Relaxed crystal structures

Ta4FeGe (P4/mcc), relaxed in r2SCAN:
{"group": "P4/mcc", "cell": {"a": 6.252, "c": 5.012}, "sites": [["Ta", "8m", 0.1478, 0.3302, 0], ["Fe", "2a", 0, 0, 0.25], ["Ge", "2c", 0.5, 0.5, 0.25]]}
